Relaxed structures: Fm-3m PbTe(110) on P213 RuSi(110)

1 cell of PbTe(110) on 1 of RuSi(110), with [1-10] along [001]; the film is strained by +2.2% and +2.2% in the plane and −1.6% along its normal. The learned potential PET-MAD placed the film on the substrate, for up to three pairs of terminations. DFT then relaxed up to 6 Å on each side of the interface, with the rest of the substrate held and the rest of the film rigid, and the same atoms of each slab alone.

The interface (10 Pb, 28 Ru, 28 Si and 10 Te atoms), relaxed in r2SCAN+rVV10:
76
Lattice="4.7012 0 0 0 6.6485 0 0 0 57.6" pbc="T T F"
Si 2.843 3.233 6.582
Ru 0.525 2.634 7.105
Si 1.895 0.644 7.254
Ru 4.219 0.105 7.852
Ru 1.905 4.997 7.977
Si 4.315 4.452 8.519
Ru 2.921 2.418 8.792
Si 0.439 1.733 9.32
Si 2.789 6.608 9.768
Si 1.956 3.952 10.361
Ru 0.545 5.855 10.364
Ru 4.146 3.335 11.176
Ru 1.799 1.663 11.251
Si 4.288 1.078 12.023
Ru 2.915 5.785 12.023
Si 0.413 4.986 12.607
Si 2.763 3.324 13.101
Si 1.938 0.584 13.685
Ru 0.565 2.525 13.685
Ru 4.136 0 14.484
Ru 1.786 4.986 14.549
Ru 2.915 2.461 15.347
Si 4.288 4.403 15.347
Si 0.413 1.662 15.931
Si 2.763 0 16.426
Si 1.938 3.908 17.009
Ru 0.565 5.85 17.009
Ru 4.136 3.324 17.808
Ru 1.786 1.662 17.873
Si 4.288 1.078 18.671
Ru 2.915 5.785 18.671
Si 0.413 4.986 19.255
Si 2.763 3.324 19.75
Si 1.938 0.584 20.334
Ru 0.565 2.525 20.334
Ru 4.136 0 21.132
Ru 1.786 4.986 21.197
Ru 2.915 2.461 21.996
Si 4.288 4.403 21.996
Si 0.413 1.662 22.579
Si 2.763 0 23.074
Si 1.938 3.908 23.658
Ru 0.565 5.85 23.658
Ru 4.14 3.333 24.431
Ru 1.793 1.653 24.503
Si 4.29 1.052 25.293
Ru 2.899 5.783 25.339
Si 0.424 5.008 25.911
Si 2.749 3.282 26.336
Ru 0.548 2.508 26.906
Si 1.948 0.52 27.102
Ru 4.194 6.634 27.838
Ru 1.827 4.882 27.863
Si 4.272 4.372 28.431
Ru 2.911 2.423 28.599
Si 0.458 1.752 29.126
Pb 2.835 0.199 30.417
Te 1.71 3.88 30.461
Pb 4.295 4.323 32.947
Te 4.465 1.285 32.95
Pb 2.039 1.224 35.108
Te 2.039 4.548 35.108
Te 4.389 1.224 37.372
Pb 4.389 4.548 37.372
Pb 2.039 1.224 39.636
Te 2.039 4.548 39.636
Te 4.389 1.224 41.9
Pb 4.389 4.548 41.9
Pb 2.039 1.224 44.164
Te 2.039 4.548 44.164
Te 4.389 1.224 46.428
Pb 4.389 4.548 46.428
Te 2.036 4.511 48.836
Pb 2.038 1.221 48.925
Pb 4.385 4.776 50.843
Te 4.383 1.131 50.996

The strained slab of Fm-3m PbTe(110) alone (10 Pb and 10 Te atoms), relaxed in r2SCAN+rVV10:
20
Lattice="4.7012 0 0 0 6.6485 0 0 0 33.6" pbc="T T F"
Te 2.02 4.444 6.576
Pb 2.021 1.455 6.719
Pb 4.374 4.528 8.638
Te 4.371 1.166 8.722
Pb 2.022 1.208 11.136
Te 2.022 4.532 11.136
Te 4.372 1.208 13.4
Pb 4.372 4.532 13.4
Pb 2.022 1.208 15.664
Te 2.022 4.532 15.664
Te 4.372 1.208 17.928
Pb 4.372 4.532 17.928
Pb 2.022 1.208 20.192
Te 2.022 4.532 20.192
Te 4.372 1.208 22.456
Pb 4.372 4.532 22.456
Te 2.019 4.495 24.864
Pb 2.02 1.205 24.953
Pb 4.367 4.76 26.871
Te 4.366 1.115 27.024
